Relaxed crystal structures

Ti5GaSb3 (P63/mcm), relaxed in r2SCAN:
{"group": "P6_3/mcm", "cell": {"a": 8.21, "c": 5.505}, "sites": [["Ti", "4d", "1/3", "2/3", 0], ["Ti", "6g", 0.2688, 0, 0.25], ["Ga", "2b", 0, 0, 0], ["Sb", "6g", 0.6115, 0, 0.25]]}

Ti5GaSn3 (P63/mcm), relaxed in r2SCAN:
{"group": "P6_3/mcm", "cell": {"a": 8.226, "c": 5.551}, "sites": [["Ti", "4d", "1/3", "2/3", 0], ["Ti", "6g", 0.2666, 0, 0.25], ["Ga", "2b", 0, 0, 0], ["Sn", "6g", 0.6114, 0, 0.25]]}
